Relaxed surfaces of MnV3Cl8 (P-3m1)

Miller indices refer to the conventional cell with roughly a = 3.6 Å, c = 23.4 Å. A slab's termination, or an adsorbate's site, needn't be the most stable one. Unless it was free, the lattice is the bulk crystal's, which may come from another functional.

A (0001) slab (16 Cl, 2 Mn and 6 V atoms), relaxed in r2SCAN+rVV10+U with the first 12 atoms held:
24
Lattice="3.6447 0 0 0 6.2004 0 0 0 34.7479" pbc="T T F"
Cl 1.822 1.199 13.045
Cl 0 4.299 13.045
V 0 0.183 14.422
V 1.822 3.284 14.422
Cl 0 2.268 15.8
Cl 1.822 5.368 15.8
Cl 1.822 1.263 18.829
Cl 0 4.363 18.829
Mn 0 0.24 20.257
Mn 1.822 3.34 20.257
Cl 0 2.318 21.685
Cl 1.822 5.418 21.685
Cl 1.822 1.136 7.269
Cl 0 4.236 7.269
V 0 0.12 8.651
V 1.822 3.22 8.651
Cl 0 2.204 10.028
Cl 1.822 5.304 10.028
Cl 1.822 1.313 24.717
Cl 0 4.414 24.717
V 0 0.298 26.095
V 1.822 3.398 26.095
Cl 0 2.382 27.476
Cl 1.822 5.482 27.476

A (1 0 -1 12) slab (64 Cl, 8 Mn and 24 V atoms), relaxed in r2SCAN+rVV10+U with the first 60 atoms held:
96
Lattice="3.6447 0 0 0 44.0469 0 0 0 31.0806" pbc="T T F"
Cl 1.822 5.388 12.132
Cl 0 38.429 12.147
Cl 0 16.436 12.209
Cl 1.822 27.432 12.179
V 0 40.926 12.22
Mn 1.822 7.906 12.251
V 0 18.933 12.282
V 1.822 29.929 12.251
Cl 1.822 32.427 12.324
Cl 0 43.423 12.293
Cl 1.822 10.424 12.371
Cl 0 21.43 12.355
Cl 0 2.752 13.765
Cl 1.822 13.801 13.842
Cl 0 24.797 13.811
Cl 1.822 35.793 13.78
Mn 0 5.271 13.884
V 1.822 16.298 13.915
V 0 27.294 13.884
V 1.822 38.29 13.853
Cl 1.822 40.788 13.926
Cl 0 7.789 14.004
Cl 1.822 18.795 13.988
Cl 0 29.791 13.957
Cl 1.822 0.117 15.397
Cl 1.822 22.162 15.444
Cl 0 33.158 15.413
Mn 1.822 2.635 15.517
Cl 0 11.165 15.475
V 0 13.663 15.548
V 1.822 24.659 15.517
V 0 35.655 15.486
Cl 1.822 5.154 15.636
Cl 0 16.16 15.621
Cl 1.822 27.156 15.59
Cl 0 38.152 15.559
Cl 1.822 30.523 17.046
Cl 0 41.529 17.03
Mn 0 0 17.15
Cl 1.822 8.53 17.108
Cl 0 19.526 17.077
V 0 22.023 17.15
V 1.822 33.02 17.119
V 1.822 11.027 17.181
Cl 0 24.521 17.222
Cl 1.822 35.517 17.192
Cl 0 2.518 17.269
Cl 1.822 13.524 17.253
Cl 0 5.894 18.741
Cl 1.822 16.891 18.71
Cl 0 27.887 18.679
Cl 1.822 38.893 18.663
V 0 8.392 18.814
V 1.822 19.388 18.783
V 0 30.384 18.751
Cl 0 32.882 18.824
Mn 1.822 41.412 18.783
Cl 0 10.889 18.886
Cl 1.822 21.885 18.855
Cl 1.822 43.93 18.902
Cl 0 35.583 7.481
Cl 1.822 32.644 8.911
V 1.822 35.096 8.994
Cl 0 43.924 9.029
Cl 0 21.938 9.092
Cl 1.822 11.319 9.153
Cl 0 8.07 10.47
Mn 0 10.572 10.542
Cl 0 30.047 10.547
Cl 1.822 41.008 10.509
Cl 1.822 19.02 10.573
V 1.822 21.472 10.613
V 0 32.545 10.617
V 1.822 43.461 10.55
Cl 0 35.031 10.737
Cl 0 36.148 20.248
Cl 1.822 3.287 20.315
Cl 1.822 25.287 20.268
V 1.822 5.773 20.446
V 1.822 27.773 20.386
Mn 0 38.661 20.415
Cl 1.822 8.271 20.519
V 0 16.852 20.452
Cl 0 19.307 20.494
Cl 1.822 30.273 20.457
Cl 0 41.221 20.542
Cl 1.822 16.39 21.974
V 0 25.224 22.011
V 0 3.213 22.057
Cl 0 27.677 22.092
Mn 1.822 35.967 22.072
Cl 0 5.665 22.153
Cl 1.822 38.472 22.185
Cl 1.822 24.739 23.525
Cl 0 35.206 23.454
Cl 1.822 2.715 23.568

A (01-18) slab (48 Cl, 6 Mn and 18 V atoms), relaxed in r2SCAN+rVV10+U:
72
Lattice="3.6447 0 0 0 33.7855 0 0 0 25.8758" pbc="T T F"
Cl 1.822 19.491 7.157
Cl 1.822 11.18 7.28
Cl 1.822 2.8 7.371
Cl 1.822 16.146 7.428
Cl 1.822 28.253 7.446
Cl 1.822 7.891 7.703
V 0 9.492 7.73
Mn 0 17.72 7.656
V 0 1.114 7.826
Cl 1.822 24.961 7.824
Cl 1.822 33.299 7.801
V 0 26.561 7.878
Cl 0 21.942 9.306
Cl 0 13.452 9.367
Cl 0 5.077 9.454
Cl 0 30.504 9.549
Mn 1.822 20.223 9.591
V 1.822 11.781 9.709
V 1.822 3.409 9.8
V 1.822 28.833 9.881
Cl 0 18.477 10.009
Cl 0 10.111 10.088
Cl 0 1.738 10.182
Cl 0 27.157 10.243
Cl 1.822 15.699 11.466
Cl 1.822 7.329 11.552
Cl 1.822 24.268 11.564
Cl 1.822 32.743 11.653
V 0 14.027 11.795
Mn 0 22.537 11.805
V 0 5.658 11.881
V 0 31.069 11.978
Cl 1.822 12.353 12.128
Cl 1.822 20.801 12.082
Cl 1.822 3.985 12.217
Cl 1.822 29.394 12.304
Cl 0 9.558 13.65
Cl 0 17.935 13.575
Cl 0 1.192 13.746
Cl 0 26.529 13.801
V 1.822 16.259 13.901
V 1.822 7.884 13.984
Mn 1.822 24.793 14.079
V 1.822 33.304 14.081
Cl 0 14.585 14.224
Cl 0 6.213 14.312
Cl 0 23.062 14.32
Cl 0 31.632 14.412
Cl 1.822 20.171 15.637
Cl 1.822 11.802 15.688
Cl 1.822 3.437 15.783
Cl 1.822 28.855 15.871
V 0 18.495 15.999
V 0 10.131 16.068
V 0 1.767 16.164
Cl 1.822 16.824 16.33
Mn 0 27.108 16.292
Cl 1.822 8.462 16.412
Cl 1.822 0.097 16.508
Cl 1.822 25.389 16.578
V 1.822 12.422 18.045
V 1.822 20.767 18.002
V 1.822 4.059 18.14
Cl 0 14.022 18.073
Cl 0 22.366 18.057
Cl 0 5.66 18.167
Mn 1.822 29.616 18.222
Cl 0 19.074 18.434
Cl 0 31.189 18.449
Cl 0 10.735 18.497
Cl 0 2.372 18.592
Cl 0 27.845 18.724

A (10-18) slab (48 Cl, 6 Mn and 18 V atoms), relaxed in r2SCAN+rVV10+U with the first 36 atoms held:
72
Lattice="3.6447 0 0 0 34.1362 0 0 0 30.6169" pbc="T T F"
Cl 0 10.436 12.83
Cl 0 18.949 12.802
Cl 0 1.923 12.857
Cl 0 27.534 12.872
V 0 7.971 13.236
V 0 16.484 13.209
Mn 0 25.039 13.236
V 0 33.594 13.264
Cl 0 5.506 13.643
Cl 0 14.019 13.615
Cl 0 22.545 13.601
Cl 0 31.129 13.67
Cl 1.822 8.162 14.937
Cl 1.822 16.675 14.909
Cl 1.822 25.26 14.979
Cl 1.822 33.785 14.964
V 1.822 5.697 15.343
V 1.822 14.21 15.316
Mn 1.822 22.765 15.343
V 1.822 31.32 15.371
Cl 1.822 3.232 15.75
Cl 1.822 11.745 15.722
Cl 1.822 20.27 15.708
Cl 1.822 28.855 15.777
Cl 0 5.888 17.043
Cl 0 14.401 17.016
Cl 0 22.985 17.085
Cl 0 31.511 17.071
V 0 3.423 17.45
V 0 11.936 17.422
Mn 0 20.491 17.45
V 0 29.046 17.478
Cl 0 9.471 17.829
Cl 0 17.996 17.815
Cl 0 0.958 17.856
Cl 0 26.581 17.884
Cl 1.822 30.18 7.432
Cl 1.822 4.098 7.5
Cl 1.822 12.57 7.456
Mn 0 29.717 8.937
V 0 12.405 9.035
V 0 3.916 9.079
Cl 0 27.243 9.335
Cl 0 9.983 9.438
Cl 0 1.49 9.464
Cl 0 18.807 9.5
Cl 1.822 4.183 10.802
Cl 1.822 12.683 10.76
Cl 1.822 29.914 10.764
V 1.822 10.225 11.132
V 1.822 18.659 11.085
Mn 1.822 27.421 11.105
V 1.822 1.724 11.159
Cl 1.822 7.759 11.533
Cl 1.822 16.244 11.505
Cl 1.822 24.882 11.476
Cl 1.822 33.396 11.56
Cl 1.822 12.155 19.116
Cl 1.822 3.663 19.153
Cl 1.822 20.677 19.229
Cl 1.822 29.295 19.172
V 1.822 9.687 19.528
V 1.822 1.248 19.574
Mn 1.822 18.201 19.637
V 1.822 26.879 19.603
Cl 1.822 7.228 19.895
Cl 0 17.75 21.147
Cl 0 1.104 21.159
Cl 0 9.925 21.219
Cl 0 26.719 21.184
V 0 7.503 21.62
Cl 1.822 7.335 23.199
